Relaxed structures from a DFT study of interstitial Fe at the extrinsic stacking fault on (111) in Ge (Fd-3m)

They can include metastable forms, forms that only their symmetry keeps from distorting, and reference structures, such as a clean host or a free molecule. Many lattices were held, and may come from another functional. Learned potentials proposed many of the starting structures, and made any amorphous part.

A periodic cell with the fault and a point defect at one site (1 Fe and 168 Ge atoms, net moment 2 μB), relaxed in r2SCAN:
169
Lattice="12.0491 -6.9566 0 0 13.9131 0 0 0 22.9983" pbc="T T T"
Fe 1.01 1.743 1.211
Ge 10.007 -3.471 2.445
Ge 4.003 0.01 2.437
Ge 8.019 -0.005 2.439
Ge 12.028 -0.002 2.427
Ge 6.052 3.475 2.448
Ge 10.039 3.462 2.436
Ge 4.009 6.938 2.437
Ge 8.012 6.97 2.427
Ge 2.016 10.417 2.447
Ge 6.004 10.43 2.436
Ge 2.052 3.466 2.467
Ge 12.027 6.898 2.543
Ge 1.983 5.792 3.244
Ge 11.955 -4.657 3.339
Ge 6.009 -1.164 3.255
Ge 10.025 -1.156 3.26
Ge 4.056 2.321 3.285
Ge 8.043 2.305 3.265
Ge 6.022 5.792 3.259
Ge 9.991 5.777 3.259
Ge 0.001 9.271 3.258
Ge 4.014 9.254 3.263
Ge 8.009 9.282 3.26
Ge 2.022 12.725 3.285
Ge 6.029 -1.165 5.716
Ge 10.045 -1.165 5.719
Ge 4.042 2.311 5.737
Ge 8.042 2.312 5.722
Ge 2.011 5.787 5.709
Ge 6.03 5.79 5.718
Ge 10.04 5.791 5.718
Ge 0.006 9.267 5.716
Ge 4.025 9.266 5.72
Ge 8.038 9.27 5.718
Ge 2.026 12.734 5.736
Ge 0.022 2.313 5.767
Ge 8.037 -2.324 6.54
Ge 2.037 1.143 6.547
Ge 10.049 1.153 6.542
Ge 4.022 4.634 6.541
Ge 8.036 4.63 6.546
Ge 2.016 8.108 6.535
Ge 6.033 8.108 6.541
Ge 10.046 8.109 6.545
Ge 0.004 11.588 6.538
Ge 6.043 1.148 6.554
Ge 0.007 4.642 6.553
Ge 4.033 11.581 6.553
Ge 8.036 -2.322 9.021
Ge 2.014 1.155 9.025
Ge 6.033 1.153 9.03
Ge 10.045 1.157 9.02
Ge 0.001 4.641 9.03
Ge 4.018 4.637 9.022
Ge 8.033 4.634 9.024
Ge 2.01 8.111 9.017
Ge 6.028 8.112 9.02
Ge 10.04 8.111 9.025
Ge 0.001 11.591 9.019
Ge 4.024 11.588 9.029
Ge 6.029 -1.165 9.847
Ge 10.04 -1.16 9.846
Ge 0.001 2.316 9.84
Ge 4.021 2.317 9.843
Ge 8.038 2.316 9.845
Ge 2.01 5.795 9.847
Ge 6.025 5.795 9.844
Ge 10.041 5.792 9.844
Ge 0.002 9.272 9.839
Ge 4.018 9.268 9.841
Ge 8.033 9.273 9.843
Ge 2.01 12.748 9.842
Ge 8.032 -4.638 12.295
Ge 6.026 -1.16 12.297
Ge 10.041 -1.157 12.298
Ge 0.002 2.318 12.293
Ge 4.02 2.319 12.296
Ge 8.037 2.319 12.296
Ge 2.011 5.798 12.299
Ge 6.027 5.798 12.296
Ge 10.043 5.795 12.296
Ge 0.002 9.273 12.292
Ge 4.018 9.271 12.293
Ge 2.01 12.751 12.295
Ge 10.04 -3.478 13.112
Ge 0.001 -0.001 13.115
Ge 4.017 -0.001 13.115
Ge 8.031 0.001 13.117
Ge 2.009 3.478 13.116
Ge 6.028 3.479 13.114
Ge 10.044 3.476 13.117
Ge 0.001 6.957 13.118
Ge 4.018 6.955 13.119
Ge 8.035 6.956 13.115
Ge 2.009 10.431 13.111
Ge 6.022 10.434 13.114
Ge 6.018 -3.476 15.591
Ge 10.037 -3.475 15.59
Ge 0 0 15.595
Ge 4.016 0.002 15.594
Ge 8.027 0.004 15.593
Ge 2.008 3.48 15.596
Ge 6.026 3.482 15.591
Ge 10.041 3.478 15.596
Ge -0.001 6.959 15.599
Ge 4.017 6.958 15.598
Ge 8.034 6.959 15.594
Ge 2.006 10.432 15.589
Ge 8.027 -4.632 16.408
Ge 12.045 -4.634 16.411
Ge 6.023 -1.158 16.418
Ge 10.035 -1.154 16.409
Ge 4.02 2.323 16.413
Ge 8.032 2.322 16.417
Ge 2.009 5.799 16.419
Ge 6.027 5.801 16.414
Ge 10.042 5.797 16.417
Ge 0 9.279 16.422
Ge 4.014 9.277 16.417
Ge 2.01 12.749 16.408
Ge 8.018 -4.629 18.863
Ge 12.023 -4.623 18.868
Ge 6.022 -1.157 18.877
Ge 10.026 -1.148 18.862
Ge 4.015 2.323 18.87
Ge 8.027 2.325 18.874
Ge 12.044 2.326 18.882
Ge 2.007 5.802 18.878
Ge 6.024 5.802 18.87
Ge 10.038 5.799 18.875
Ge 4.01 9.28 18.874
Ge 2.004 12.747 18.863
Ge 1.988 1.163 19.643
Ge 4.015 -2.315 19.694
Ge 8.03 -2.315 19.696
Ge 12.033 -2.301 19.675
Ge 6.022 1.162 19.694
Ge 10.034 1.166 19.691
Ge 4.02 4.642 19.693
Ge 8.03 4.643 19.694
Ge 2.005 8.122 19.696
Ge 6.018 8.121 19.689
Ge 10.018 8.121 19.676
Ge -0.001 11.603 19.704
Ge 12.038 -2.292 22.127
Ge 2.102 1.175 22.073
Ge 10.046 1.179 22.15
Ge 6.017 8.127 22.148
Ge 10.004 8.113 22.129
Ge 4.035 -2.325 22.154
Ge 8.05 -2.316 22.158
Ge 6.051 1.151 22.153
Ge 8.038 4.641 22.154
Ge 4.069 4.654 22.154
Ge 2.01 8.118 22.156
Ge 0.028 11.599 22.17
Ge 2.033 3.535 22.869
Ge 6.041 -3.476 22.975
Ge 10.056 -3.489 22.977
Ge 4.052 -0.01 22.968
Ge 8.056 0.003 22.978
Ge 12.044 0.016 22.967
Ge 6.049 3.463 22.988
Ge 10.051 3.495 22.977
Ge 4.021 6.969 22.977
Ge 8.009 6.958 22.966
Ge 12.009 6.971 22.951
Ge 2.031 10.434 22.987

A periodic cell with the fault and a point defect at one site (1 Fe and 168 Ge atoms, net moment 2 μB), relaxed in r2SCAN:
169
Lattice="12.0491 -6.9566 0 0 13.9131 0 0 0 22.9983" pbc="T T T"
Ge 10.033 -3.48 2.429
Ge 4.012 -0.002 2.437
Ge 8.033 -0.003 2.439
Ge 12.046 -0.005 2.434
Ge 2.004 3.475 2.437
Ge 6.022 3.476 2.435
Ge 10.038 3.473 2.431
Ge 4.013 6.953 2.437
Ge 8.026 6.956 2.429
Ge 12.046 6.953 2.434
Ge 2.004 10.429 2.431
Ge 6.018 10.434 2.433
Ge 12.039 -4.639 3.245
Ge 12.046 2.312 3.249
Ge 10.034 5.794 3.239
Ge 8.025 9.275 3.247
Ge 6.023 -1.161 3.252
Ge 10.04 -1.165 3.257
Ge 4.015 2.317 3.253
Ge 8.03 2.317 3.254
Ge 2.005 5.794 3.256
Ge 6.022 5.794 3.253
Ge 4.012 9.272 3.252
Ge 2.005 12.746 3.251
Ge 12.023 -4.638 5.701
Ge 6.021 -1.163 5.709
Ge 10.038 -1.166 5.716
Ge 4.013 2.316 5.712
Ge 8.026 2.315 5.712
Ge 12.041 2.306 5.704
Ge 2.002 5.791 5.715
Ge 6.019 5.792 5.711
Ge 10.025 5.788 5.692
Ge 4.009 9.272 5.709
Ge 8.016 9.273 5.701
Ge 1.997 12.738 5.708
Ge 8.028 -2.324 6.535
Ge 12.046 -2.327 6.543
Ge 1.987 1.156 6.49
Ge 6.021 1.154 6.536
Ge 10.034 1.153 6.533
Ge 4.013 4.635 6.536
Ge 8.027 4.633 6.537
Ge 12.029 4.625 6.511
Ge 2.003 8.111 6.536
Ge 6.015 8.111 6.531
Ge 10.017 8.104 6.51
Ge 4.016 11.59 6.534
Ge 2.115 1.138 8.939
Ge 4.07 -2.338 9.015
Ge 8.036 -2.322 9.016
Ge 10.048 1.138 9.012
Ge 6.052 1.169 9.016
Ge 0.027 4.633 9.03
Ge 4.037 4.645 9.016
Ge 8.052 4.634 9.019
Ge 12.039 4.613 8.986
Ge 2.007 8.113 9.017
Ge 6.017 8.104 9.01
Ge 10.002 8.119 8.985
Ge 2.036 12.69 9.745
Ge 12.003 -4.647 9.81
Ge 10.049 -1.178 9.841
Ge 4.055 2.331 9.834
Ge 8.056 2.315 9.84
Ge 12.042 2.304 9.831
Ge 6.041 5.795 9.839
Ge 10.055 5.808 9.838
Ge 4.019 9.26 9.84
Ge 8.007 9.274 9.83
Ge 6.046 -1.144 9.851
Ge 2.03 5.797 9.85
Fe 1.002 0.588 11.064
Ge 6.048 -1.156 12.305
Ge 2.049 -1.144 12.323
Ge 10.036 -1.142 12.295
Ge 4 2.31 12.296
Ge 8.014 2.324 12.295
Ge 12.025 2.322 12.284
Ge 2.013 5.814 12.304
Ge 5.999 5.804 12.294
Ge 10.001 5.787 12.3
Ge 4.005 9.297 12.293
Ge 8.009 9.262 12.284
Ge 12.019 -4.572 12.391
Ge 6.018 -3.473 13.118
Ge 9.985 -3.456 13.121
Ge 4.051 -0.001 13.148
Ge 8.039 0.015 13.124
Ge 12.048 0.005 13.118
Ge 2.016 3.505 13.148
Ge 6.003 3.485 13.115
Ge 10.018 3.473 13.118
Ge 8.003 6.95 13.118
Ge 4.007 6.981 13.122
Ge 1.978 10.444 13.104
Ge 11.942 6.98 13.196
Ge 6.026 -3.472 15.6
Ge 10.039 -3.472 15.602
Ge 0.02 0.006 15.645
Ge 4.038 0.013 15.623
Ge 8.04 0.007 15.603
Ge 2.027 3.492 15.623
Ge 6.029 3.485 15.597
Ge 10.043 3.483 15.598
Ge 0.003 6.963 15.599
Ge 4.021 6.965 15.601
Ge 8.035 6.964 15.598
Ge 2.009 10.444 15.591
Ge 8.034 -4.632 16.425
Ge 2.033 -1.158 16.434
Ge 6.039 -1.156 16.432
Ge 10.046 -1.154 16.425
Ge 0.009 2.336 16.426
Ge 4.031 2.329 16.442
Ge 8.036 2.326 16.423
Ge 2.014 5.812 16.43
Ge 6.03 5.803 16.421
Ge 10.042 5.802 16.422
Ge 0.004 9.283 16.419
Ge 4.017 9.284 16.418
Ge 8.032 -4.636 18.883
Ge 2.016 -1.158 18.89
Ge 6.03 -1.159 18.887
Ge 10.043 -1.155 18.883
Ge 0.002 2.327 18.884
Ge 4.021 2.323 18.895
Ge 8.033 2.323 18.881
Ge 2.009 5.804 18.886
Ge 6.025 5.8 18.879
Ge 10.042 5.8 18.881
Ge 0.001 9.279 18.878
Ge 4.015 9.281 18.878
Ge 10.043 -5.793 19.697
Ge 4.022 -2.318 19.705
Ge 8.037 -2.317 19.701
Ge 2.009 1.163 19.701
Ge 6.03 1.16 19.705
Ge 10.042 1.164 19.697
Ge 0.002 4.644 19.703
Ge 4.018 4.644 19.703
Ge 8.034 4.641 19.699
Ge 2.009 8.121 19.7
Ge 6.023 8.119 19.696
Ge 0.003 11.597 19.697
Ge 10.04 -5.797 22.155
Ge 4.016 -2.319 22.161
Ge 8.032 -2.318 22.158
Ge 2.007 1.161 22.158
Ge 6.026 1.158 22.162
Ge 10.04 1.159 22.155
Ge 0 4.638 22.159
Ge 4.016 4.639 22.16
Ge 8.032 4.638 22.156
Ge 12.047 4.637 22.155
Ge 2.007 8.116 22.157
Ge 6.021 8.117 22.154
Ge 6.023 -3.478 22.975
Ge 10.039 -3.478 22.972
Ge -0.001 0 22.974
Ge 4.016 0.001 22.977
Ge 8.035 -0.001 22.978
Ge 2.008 3.479 22.977
Ge 6.024 3.479 22.976
Ge 10.04 3.477 22.973
Ge -0.001 6.957 22.975
Ge 4.015 6.957 22.978
Ge 8.029 6.958 22.97
Ge 2.006 10.434 22.973

A periodic cell with the fault and a point defect at one site (1 Fe and 168 Ge atoms, net moment 2 μB), relaxed in r2SCAN:
169
Lattice="12.0491 -6.9566 0 0 13.9131 0 0 0 22.9983" pbc="T T T"
Ge 6.03 -3.478 2.432
Ge 10.046 -3.478 2.431
Ge 0.004 0.002 2.431
Ge 4.02 -0.003 2.428
Ge 8.03 0.005 2.425
Ge 2.013 3.479 2.425
Ge 6.032 3.48 2.427
Ge 10.046 3.48 2.432
Ge 0.001 6.958 2.428
Ge 4.023 6.96 2.427
Ge 8.045 6.962 2.421
Ge 2.012 10.427 2.425
Ge 6.028 -1.159 3.249
Ge 10.037 -1.155 3.235
Ge 0.008 2.322 3.249
Ge 4.023 2.319 3.237
Ge 8.04 2.322 3.249
Ge 2.013 5.8 3.237
Ge 6.039 5.804 3.23
Ge 0.003 9.275 3.249
Ge 4.024 9.277 3.249
Ge 2.012 12.745 3.235
Ge 8.039 -4.636 3.25
Ge 10.047 5.799 3.25
Ge 8.038 -4.633 5.709
Ge 6.028 -1.161 5.708
Ge 10.031 -1.149 5.689
Ge 0.013 2.325 5.707
Ge 4.022 2.326 5.69
Ge 8.041 2.323 5.708
Ge 2.017 5.796 5.69
Ge 6.051 5.811 5.681
Ge 10.049 5.797 5.709
Ge 0.001 9.277 5.708
Ge 4.025 9.278 5.708
Ge 2.013 12.738 5.689
Ge 10.053 -5.792 6.517
Ge 4.02 -2.316 6.535
Ge 8.037 -2.316 6.535
Ge 12.044 -2.297 6.498
Ge 2.026 1.142 6.498
Ge 6.027 1.164 6.51
Ge 10.046 1.159 6.535
Ge 8.04 4.643 6.531
Ge 4.044 4.653 6.482
Ge 2.014 8.114 6.51
Ge 6.034 8.118 6.531
Ge 0.006 11.595 6.535
Ge 4.017 4.637 8.946
Ge 10.054 -5.791 8.993
Ge 4.011 -2.308 9.017
Ge 8.009 -2.332 9.017
Ge 11.996 -2.212 8.959
Ge 2.074 1.059 8.96
Ge 10.049 1.148 9.017
Ge 6.073 1.159 8.984
Ge 8.023 4.65 9.014
Ge 12.027 4.622 9.017
Ge 6.031 8.1 9.014
Ge 2.033 8.157 8.984
Fe 1.991 3.468 9.442
Ge 6.015 -1.15 9.834
Ge 8.057 2.332 9.833
Ge 10.034 5.807 9.838
Ge 0.004 9.261 9.834
Ge 4.041 9.288 9.833
Ge 8.039 9.262 9.837
Ge 12.028 -4.65 9.888
Ge 9.995 -1.161 9.863
Ge 4.077 2.22 9.878
Ge 6 5.782 9.851
Ge 1.953 5.897 9.878
Ge 1.985 12.714 9.863
Ge 12.024 -4.654 12.333
Ge 6.023 -1.16 12.291
Ge 10.04 -1.167 12.315
Ge 4.029 2.3 12.324
Ge 8.034 2.316 12.29
Ge 2 5.815 12.324
Ge 6.011 5.788 12.306
Ge 10.035 5.793 12.294
Ge -0.001 9.272 12.292
Ge 4.016 9.275 12.29
Ge 8.028 9.27 12.294
Ge 2.003 12.755 12.315
Ge 10.023 -3.484 13.142
Ge 4.017 -0.015 13.139
Ge 8.028 -0.001 13.118
Ge 12.038 0.005 13.139
Ge 2.002 3.473 13.102
Ge 6.03 3.472 13.132
Ge 10.039 3.474 13.113
Ge 12.037 6.942 13.142
Ge 4.015 6.962 13.132
Ge 8.025 6.95 13.115
Ge 2.006 10.429 13.118
Ge 6.021 10.433 13.113
Ge 10.031 -3.48 15.616
Ge 4.013 -0.011 15.614
Ge 8.028 -0.001 15.599
Ge 12.04 0 15.614
Ge 2.008 3.476 15.588
Ge 6.027 3.476 15.609
Ge 10.04 3.476 15.595
Ge 12.045 6.946 15.616
Ge 4.017 6.957 15.609
Ge 8.029 6.953 15.597
Ge 2.006 10.428 15.599
Ge 6.024 10.433 15.595
Ge 6.026 -1.165 16.425
Ge 10.033 -1.16 16.431
Ge 0 2.317 16.418
Ge 4.015 2.316 16.418
Ge 8.036 2.316 16.423
Ge 12.047 2.319 16.425
Ge 2.006 5.794 16.418
Ge 6.025 5.795 16.426
Ge 10.035 5.792 16.425
Ge 4.017 9.276 16.423
Ge 8.026 9.27 16.425
Ge 2.006 12.745 16.43
Ge 6.026 -1.164 18.881
Ge 10.039 -1.161 18.885
Ge 0.001 2.317 18.875
Ge 4.015 2.317 18.875
Ge 8.034 2.316 18.879
Ge 12.048 2.319 18.881
Ge 2.007 5.793 18.875
Ge 6.024 5.795 18.882
Ge 10.038 5.794 18.881
Ge 4.017 9.274 18.879
Ge 8.03 9.271 18.881
Ge 2.007 12.749 18.885
Ge 10.043 -5.798 19.691
Ge 8.033 -2.323 19.7
Ge 2.009 1.157 19.695
Ge 6.024 1.158 19.691
Ge 10.041 1.159 19.698
Ge 0 4.635 19.695
Ge 4.016 4.635 19.694
Ge 8.032 4.635 19.698
Ge 12.048 4.636 19.699
Ge 2.008 8.113 19.691
Ge 6.023 8.114 19.698
Ge 4.018 11.592 19.698
Ge 10.046 -5.796 22.148
Ge 6.025 1.159 22.148
Ge 2.01 8.113 22.148
Ge 4.019 -2.322 22.155
Ge 8.035 -2.321 22.156
Ge 2.01 1.158 22.152
Ge 10.042 1.16 22.155
Ge 0.001 4.637 22.152
Ge 4.019 4.637 22.152
Ge 8.036 4.637 22.154
Ge 6.027 8.115 22.154
Ge 0.001 11.593 22.156
Ge 6.028 -3.48 22.974
Ge 10.044 -3.48 22.971
Ge 0.003 0 22.972
Ge 4.019 -0.002 22.969
Ge 8.032 0.001 22.967
Ge 2.011 3.477 22.968
Ge 6.028 3.477 22.969
Ge 10.044 3.479 22.973
Ge 0.002 6.957 22.969
Ge 4.019 6.957 22.968
Ge 8.04 6.959 22.964
Ge 2.011 10.43 22.967

A periodic cell with the fault and a point defect at one site (1 Fe and 168 Ge atoms, net moment 2 μB), relaxed in r2SCAN:
169
Lattice="12.0491 -6.9566 0 0 13.9131 0 0 0 22.9983" pbc="T T T"
Ge 12.048 -6.953 2.435
Ge 10.037 -3.474 2.432
Ge 4.016 -0.028 2.428
Ge 8.034 0.004 2.436
Ge 12.046 0.002 2.434
Ge 1.993 3.491 2.428
Ge 6.038 3.491 2.428
Ge 10.044 3.483 2.432
Ge 4.016 6.963 2.435
Ge 8.035 6.959 2.434
Ge 2.006 10.43 2.428
Ge 6.025 10.43 2.428
Ge 6.033 -1.169 3.248
Ge 4.016 2.31 3.18
Ge 2.001 12.744 3.249
Ge 8.034 -4.636 3.253
Ge 12.044 -4.633 3.255
Ge 10.041 -1.156 3.257
Ge 8.038 2.324 3.254
Ge 2.009 5.808 3.257
Ge 6.025 5.808 3.257
Ge 10.042 5.8 3.257
Ge -0.001 9.277 3.253
Ge 4.017 9.281 3.256
Ge 4.02 2.428 5.604
Ge 8.042 -4.629 5.712
Ge 12.04 -4.616 5.713
Ge 6.036 -1.177 5.703
Ge 10.038 -1.15 5.716
Ge 8.044 2.341 5.713
Ge 12.041 2.327 5.712
Ge 1.999 5.834 5.715
Ge 6.035 5.836 5.715
Ge 10.044 5.807 5.716
Ge 4.016 9.288 5.715
Ge 1.998 12.737 5.704
Ge 10.042 -5.789 6.538
Ge 4.017 -2.308 6.536
Ge 8.041 -2.321 6.537
Ge 1.937 1.118 6.537
Ge 6.099 1.118 6.535
Ge 10.043 1.168 6.537
Ge 12.043 4.636 6.537
Ge 0.004 4.657 6.538
Ge 4.018 4.702 6.526
Ge 8.03 4.658 6.538
Ge 2.001 8.145 6.537
Ge 6.033 8.146 6.537
Fe 4.015 1.701 7.772
Ge 10.041 -5.791 9.017
Ge 4.017 -2.309 9.018
Ge 8.041 -2.324 9.017
Ge 1.934 1.115 9.024
Ge 6.096 1.116 9.02
Ge 10.041 1.166 9.017
Ge 12.042 4.633 9.017
Ge 0.004 4.656 9.017
Ge 4.017 4.697 9.027
Ge 8.03 4.656 9.017
Ge 2.001 8.142 9.017
Ge 6.032 8.142 9.018
Ge 8.041 -4.632 9.842
Ge 12.037 -4.617 9.842
Ge 10.037 -1.152 9.838
Ge 8.042 2.339 9.841
Ge 12.04 2.324 9.842
Ge 1.999 5.831 9.839
Ge 6.033 5.832 9.839
Ge 10.044 5.804 9.839
Ge 4.015 9.286 9.838
Ge 6.036 -1.18 9.85
Ge 4.014 2.419 9.946
Ge 1.997 12.733 9.852
Ge 8.034 -4.639 12.296
Ge 12.044 -4.636 12.296
Ge 6.034 -1.172 12.3
Ge 10.042 -1.16 12.293
Ge 8.039 2.321 12.295
Ge 2.01 5.805 12.293
Ge 6.025 5.805 12.293
Ge 10.042 5.797 12.294
Ge -0.001 9.274 12.296
Ge 4.017 9.278 12.294
Ge 2.001 12.74 12.302
Ge 4.017 2.305 12.366
Ge 10.037 -3.477 13.121
Ge -0.001 0 13.118
Ge 4.017 -0.033 13.123
Ge 8.035 0.001 13.117
Ge 12.047 -0.001 13.118
Ge 1.994 3.487 13.123
Ge 6.038 3.487 13.123
Ge 10.044 3.479 13.121
Ge 4.017 6.96 13.118
Ge 8.036 6.956 13.119
Ge 2.006 10.425 13.125
Ge 6.026 10.427 13.125
Ge 10.039 -3.478 15.6
Ge -0.001 -0.001 15.598
Ge 4.016 -0.006 15.603
Ge 8.033 -0.001 15.597
Ge 12.048 -0.001 15.598
Ge 2.005 3.479 15.602
Ge 6.028 3.479 15.603
Ge 10.042 3.478 15.6
Ge 4.016 6.955 15.597
Ge 8.034 6.955 15.599
Ge 2.008 10.429 15.603
Ge 6.025 10.43 15.603
Ge 8.034 -4.64 16.423
Ge 12.047 -4.639 16.422
Ge 6.027 -1.162 16.421
Ge 10.041 -1.159 16.421
Ge 4.017 2.318 16.418
Ge 8.036 2.317 16.422
Ge 2.009 5.798 16.421
Ge 6.026 5.798 16.421
Ge 10.042 5.797 16.421
Ge 0 9.273 16.423
Ge 4.017 9.272 16.423
Ge 2.007 12.751 16.421
Ge 6.024 -1.161 18.878
Ge 10.039 -1.159 18.878
Ge -0.001 2.317 18.879
Ge 4.016 2.318 18.877
Ge 8.032 2.318 18.879
Ge 2.007 5.796 18.878
Ge 6.024 5.796 18.878
Ge 10.042 5.797 18.878
Ge -0.001 9.273 18.88
Ge 4.016 9.272 18.88
Ge 8.032 9.274 18.88
Ge 2.007 12.752 18.878
Ge 10.041 -5.798 19.698
Ge 8.033 -2.319 19.696
Ge 12.048 -2.319 19.693
Ge 2.008 1.159 19.696
Ge 6.024 1.158 19.696
Ge 10.041 1.159 19.698
Ge 4.016 4.637 19.695
Ge 8.034 4.638 19.694
Ge 2.008 8.114 19.696
Ge 6.025 8.114 19.696
Ge 0 11.593 19.696
Ge 4.016 11.592 19.693
Ge 10.041 -5.795 22.156
Ge 8.031 -2.317 22.154
Ge 12.045 -2.316 22.151
Ge 2.007 1.16 22.155
Ge 6.025 1.16 22.156
Ge 10.04 1.161 22.156
Ge 4.016 4.64 22.154
Ge 8.036 4.641 22.151
Ge 2.007 8.115 22.153
Ge 6.025 8.115 22.153
Ge 0.001 11.596 22.154
Ge 4.016 11.591 22.15
Ge 10.039 -3.475 22.973
Ge -0.001 0.002 22.975
Ge 4.016 -0.003 22.968
Ge 8.034 0.002 22.975
Ge 2.005 3.483 22.968
Ge 6.028 3.483 22.968
Ge 10.043 3.481 22.973
Ge -0.001 6.958 22.974
Ge 4.017 6.959 22.974
Ge 8.034 6.958 22.974
Ge 2.008 10.433 22.97
Ge 6.025 10.433 22.97

A periodic cell with the fault and a point defect at one site (1 Fe and 168 Ge atoms, net moment 2 μB), relaxed in r2SCAN:
169
Lattice="12.0491 -6.9566 0 0 13.9131 0 0 0 22.9983" pbc="T T T"
Ge 6.066 -3.501 0.015
Ge 4.051 0.013 0.031
Ge 2.009 3.525 0.015
Ge 10.001 3.455 0.015
Ge 12.007 6.976 0.028
Ge 2.01 10.413 0.033
Ge 10.039 -3.477 2.438
Ge 8.032 0.001 2.438
Ge 12.047 0 2.438
Ge 6.023 3.48 2.438
Ge 4.014 6.957 2.438
Ge 8.03 6.957 2.438
Ge 6.02 -3.476 2.47
Ge 4.027 0.004 2.473
Ge 2.006 3.474 2.469
Ge 10.043 3.481 2.469
Ge 12.035 6.962 2.471
Ge 2.008 10.421 2.476
Ge 8.035 -4.639 3.265
Ge 12.04 -4.633 3.278
Ge 2.007 -1.159 3.254
Ge 6.033 -1.155 3.281
Ge 10.039 -1.159 3.257
Ge 4.023 2.323 3.278
Ge 8.028 2.318 3.264
Ge 12.047 2.31 3.28
Ge 2.007 5.802 3.264
Ge 6.023 5.798 3.257
Ge 10.031 5.802 3.28
Ge 4.017 9.266 3.281
Ge 8.033 -4.639 5.723
Ge 12.046 -4.633 5.732
Ge 2.005 -1.159 5.715
Ge 6.027 -1.161 5.734
Ge 10.038 -1.158 5.717
Ge 4.014 2.323 5.732
Ge 8.028 2.318 5.723
Ge 12.043 2.317 5.733
Ge 2.006 5.8 5.722
Ge 6.022 5.798 5.717
Ge 10.034 5.796 5.733
Ge 4.018 9.273 5.734
Ge 10.04 -5.796 6.548
Ge 4.013 -2.317 6.544
Ge 8.036 -2.321 6.546
Ge 12.047 -2.313 6.545
Ge 2.006 1.159 6.544
Ge 6.023 1.16 6.548
Ge 10.035 1.158 6.546
Ge 4.015 4.642 6.545
Ge 8.026 4.636 6.546
Ge 2.007 8.117 6.548
Ge 6.028 8.114 6.546
Ge -0.001 11.596 6.544
Ge 10.039 -5.796 9.025
Ge 4.014 -2.318 9.023
Ge 8.033 -2.319 9.023
Ge 12.047 -2.315 9.022
Ge 2.006 1.16 9.023
Ge 6.023 1.16 9.025
Ge 10.037 1.159 9.023
Ge 4.014 4.64 9.022
Ge 8.028 4.638 9.023
Ge 12.048 4.639 9.023
Ge 2.006 8.117 9.025
Ge 6.025 8.115 9.023
Ge 8.03 -4.637 9.842
Ge 12.046 -4.636 9.842
Ge 2.005 -1.159 9.844
Ge 6.022 -1.16 9.842
Ge 10.038 -1.159 9.841
Ge 4.013 2.32 9.842
Ge 8.029 2.319 9.842
Ge 12.046 2.319 9.842
Ge 2.005 5.798 9.841
Ge 6.021 5.797 9.841
Ge 10.037 5.797 9.842
Ge 4.015 9.275 9.842
Ge 8.03 -4.635 12.292
Ge 12.047 -4.636 12.295
Ge 2.007 -1.158 12.296
Ge 6.024 -1.157 12.295
Ge 10.04 -1.158 12.291
Ge 4.016 2.321 12.295
Ge 8.033 2.321 12.291
Ge 12.048 2.32 12.295
Ge 2.007 5.797 12.291
Ge 6.023 5.798 12.291
Ge 10.039 5.8 12.295
Ge 4.015 9.276 12.295
Ge 12.047 -6.955 13.116
Ge 6.023 -3.477 13.112
Ge 10.036 -3.475 13.111
Ge 4.014 0.001 13.116
Ge 8.034 0.003 13.11
Ge 12.047 -0.002 13.11
Ge 2.006 3.48 13.112
Ge 6.025 3.481 13.111
Ge 10.038 3.479 13.112
Ge 4.014 6.954 13.11
Ge 8.027 6.96 13.111
Ge 2.006 10.436 13.116
Ge 6.023 -3.478 15.589
Ge 10.034 -3.474 15.587
Ge 0.001 0 15.594
Ge 4.012 0 15.595
Ge 8.037 0.004 15.587
Ge 12.047 -0.005 15.587
Ge 2.006 3.481 15.589
Ge 6.028 3.482 15.588
Ge 10.038 3.479 15.589
Ge 4.015 6.951 15.587
Ge 8.025 6.961 15.587
Ge 2.006 10.438 15.595
Ge 8.03 -4.635 16.413
Ge 12.043 -4.632 16.401
Ge 2.007 -1.158 16.433
Ge 6.03 -1.155 16.4
Ge 10.04 -1.158 16.417
Ge 4.02 2.325 16.401
Ge 8.033 2.321 16.414
Ge 12.046 2.313 16.4
Ge 2.007 5.798 16.414
Ge 6.024 5.799 16.417
Ge 10.033 5.802 16.4
Ge 4.016 9.269 16.4
Ge 8.031 -4.637 18.872
Ge 12.039 -4.626 18.853
Ge 2.007 -1.158 18.908
Ge 6.036 -1.157 18.852
Ge 10.04 -1.158 18.877
Ge 4.021 2.331 18.854
Ge 8.03 2.319 18.873
Ge 12.041 2.308 18.852
Ge 2.007 5.8 18.873
Ge 6.023 5.798 18.877
Ge 10.025 5.8 18.853
Ge 4.02 9.264 18.852
Ge 10.043 -5.798 19.679
Ge 4.042 -2.333 19.66
Ge 8.033 -2.319 19.696
Ge 2.006 1.19 19.662
Ge 6.018 1.159 19.68
Ge 10.037 1.16 19.696
Ge 0 4.642 19.696
Ge 4.014 4.642 19.696
Ge 8.03 4.636 19.696
Ge 12.022 4.625 19.66
Ge 2.006 8.124 19.681
Ge 6.025 8.117 19.696
Ge 10.036 -5.794 22.136
Ge 4.111 -2.367 22.111
Ge 6.018 1.162 22.138
Ge 2.002 1.263 22.115
Ge 11.953 4.595 22.112
Ge 2.003 8.13 22.139
Ge 8.041 -2.316 22.158
Ge 12.045 -2.31 22.158
Ge 10.034 1.151 22.158
Ge 8.023 4.639 22.158
Ge 4.019 4.651 22.158
Ge 6.026 8.109 22.158
Fe 2.007 -1.153 22.276
Ge 10.046 -3.48 22.974
Ge 8.022 0.001 22.974
Ge 6.017 3.478 22.975
Ge 0.001 6.967 22.975
Ge 4.009 6.971 22.974
Ge 8.037 6.956 22.974
